Relaxed structures: Fm-3m KCl(100) on R-3m KPrS2(0001)

5 cells of KCl(100) on 6 of KPrS2(0001), with [011] along [1-210]; the film is strained by −0.9% and −4.7% in the plane and +0.7% along its normal. The learned potential PET-MAD placed the film on the substrate, for up to three pairs of terminations. DFT then relaxed up to 6 Å on each side of the interface, with the rest of the substrate held and the rest of the film rigid, and the same atoms of each slab alone.

The interface (30 Cl, 48 K, 18 Pr and 36 S atoms), relaxed in r2SCAN+rVV10:
132
Lattice="4.2073 0 0 0 21.8616 0 0 0 53.76" pbc="T T F"
K 2.101 3.674 6.986
K 2.101 10.961 6.986
K 2.101 18.249 6.986
S 4.205 2.463 8.749
S 4.205 9.751 8.749
S 4.205 17.038 8.749
S 2.102 6.048 8.815
S 2.102 13.336 8.815
S 2.102 20.623 8.815
Pr 2.1 1.196 10.308
Pr 2.1 8.483 10.308
Pr 2.1 15.77 10.308
Pr 4.202 4.875 10.391
Pr 4.202 12.163 10.391
Pr 4.202 19.45 10.391
S 4.205 0.03 11.921
S 2.102 3.614 11.925
S 4.205 7.318 11.921
S 2.102 10.901 11.925
S 4.205 14.605 11.921
S 2.102 18.189 11.925
K 0 2.429 13.992
K 2.104 6.073 13.992
K 0 9.716 13.992
K 2.104 13.36 13.992
K 0 17.003 13.992
K 2.104 20.647 13.992
S 2.104 1.214 16.094
S 0 4.858 16.094
S 2.104 8.502 16.094
S 0 12.145 16.094
S 2.104 15.789 16.094
S 0 19.433 16.094
Pr 0 0 17.641
Pr 2.104 3.644 17.641
Pr 0 7.287 17.641
Pr 2.104 10.931 17.641
Pr 0 14.574 17.641
Pr 2.104 18.218 17.641
S 0 2.429 19.188
S 2.104 6.073 19.188
S 0 9.716 19.188
S 2.104 13.36 19.188
S 0 17.003 19.188
S 2.104 20.647 19.188
K 2.104 1.214 21.29
K 0 4.858 21.29
K 2.104 8.502 21.29
K 0 12.145 21.29
K 2.104 15.789 21.29
K 0 19.433 21.29
S 2.104 3.651 23.337
S 0 7.291 23.338
S 2.104 10.994 23.398
S 2.104 18.181 23.427
S 0 21.826 23.357
S 0.001 14.547 23.471
Pr 0 2.403 24.871
Pr 2.104 6.095 24.902
Pr 0.001 9.692 24.902
Pr 2.104 13.362 25.038
Pr 0.001 16.983 24.986
Pr 2.104 20.672 24.951
S 2.104 1.23 26.426
S 0.001 4.857 26.435
S 2.104 8.486 26.381
S 0.001 19.437 26.476
S 0.001 12.114 26.608
S 2.104 15.793 26.625
K 2.104 3.645 28.159
K 2.106 10.675 28.355
K 2.104 18.45 28.363
K 0.002 14.57 29.021
Cl 2.101 12.544 30.749
Cl 2.102 16.631 30.786
K 4.206 1.237 30.955
K 4.205 6.042 30.967
Cl 2.101 8.288 31.035
Cl 2.102 20.873 31.03
Cl 2.101 3.643 31.11
K 4.205 10.478 31.354
K 4.206 18.701 31.356
Cl 0 1.425 34.11
Cl 0 5.855 34.113
K 2.104 12.51 34.103
K 2.104 16.637 34.104
K 2.104 3.638 34.211
K 2.104 8.057 34.228
K 2.104 21.088 34.227
Cl 0 10.252 34.285
Cl 0.001 14.571 34.313
Cl 0.001 18.895 34.29
K 0.002 1.453 37.349
Cl 2.106 3.639 37.349
K 0.002 5.825 37.349
Cl 2.106 8.011 37.349
K 0.002 10.197 37.349
Cl 2.106 12.383 37.349
K 0.002 14.57 37.349
Cl 2.106 16.756 37.349
K 0.002 18.942 37.349
Cl 2.106 21.128 37.349
Cl 0.002 1.453 40.492
K 2.106 3.639 40.492
Cl 0.002 5.825 40.492
K 2.106 8.011 40.492
Cl 0.002 10.197 40.492
K 2.106 12.383 40.492
Cl 0.002 14.57 40.492
K 2.106 16.756 40.492
Cl 0.002 18.942 40.492
K 2.106 21.128 40.492
K 0.008 1.457 43.632
Cl 2.11 3.643 43.632
K 0.008 5.83 43.632
Cl 2.11 8.015 43.632
K 0.008 10.202 43.632
Cl 2.11 12.388 43.632
K 0.008 14.574 43.632
Cl 2.11 16.76 43.632
K 0.008 18.947 43.632
Cl 2.11 21.133 43.632
K 2.106 3.64 46.748
K 2.106 8.013 46.748
K 2.106 12.385 46.748
K 2.106 16.757 46.748
K 2.106 21.13 46.748
Cl 0.002 1.454 46.77
Cl 0.002 5.827 46.77
Cl 0.002 10.199 46.77
Cl 0.002 14.571 46.77
Cl 0.002 18.944 46.77

The strained slab of Fm-3m KCl(100) alone (30 Cl and 30 K atoms), relaxed in r2SCAN+rVV10:
60
Lattice="4.2073 0 0 0 21.8616 0 0 0 28.8" pbc="T T F"
Cl 2.105 21.113 6.548
K 0.003 1.437 6.573
Cl 2.105 3.624 6.552
K 0.002 5.811 6.574
Cl 2.105 7.998 6.555
K 0.001 10.185 6.588
Cl 2.103 12.371 6.559
K 0 14.556 6.586
Cl 2.102 16.742 6.561
K 0.001 18.924 6.572
Cl 0.004 1.439 9.689
K 2.11 3.625 9.688
Cl 0.003 5.81 9.691
K 2.11 7.994 9.691
Cl 0.006 10.182 9.691
K 2.111 12.37 9.689
Cl 0.004 14.556 9.698
K 2.109 16.744 9.691
Cl 0.005 18.93 9.691
K 2.11 21.115 9.685
K 0.006 1.438 12.831
Cl 2.11 3.624 12.831
K 0.006 5.81 12.831
Cl 2.11 7.996 12.831
K 0.006 10.182 12.831
Cl 2.11 12.368 12.831
K 0.006 14.555 12.831
Cl 2.11 16.741 12.831
K 0.006 18.927 12.831
Cl 2.11 21.113 12.831
Cl 0.006 1.438 15.973
K 2.11 3.624 15.973
Cl 0.006 5.81 15.973
K 2.11 7.996 15.973
Cl 0.006 10.182 15.973
K 2.11 12.368 15.973
Cl 0.006 14.555 15.973
K 2.11 16.741 15.973
Cl 0.006 18.927 15.973
K 2.11 21.113 15.973
K 0.013 1.442 19.114
Cl 2.115 3.628 19.114
K 0.013 5.815 19.114
Cl 2.115 8 19.114
K 0.013 10.187 19.114
Cl 2.115 12.373 19.114
K 0.013 14.559 19.114
Cl 2.115 16.745 19.114
K 0.013 18.932 19.114
Cl 2.115 21.117 19.114
K 2.111 3.625 22.229
K 2.111 7.997 22.229
K 2.111 12.37 22.229
K 2.111 16.742 22.229
K 2.111 21.114 22.229
Cl 0.006 1.439 22.252
Cl 0.006 5.812 22.252
Cl 0.006 10.184 22.252
Cl 0.006 14.556 22.252
Cl 0.006 18.928 22.252
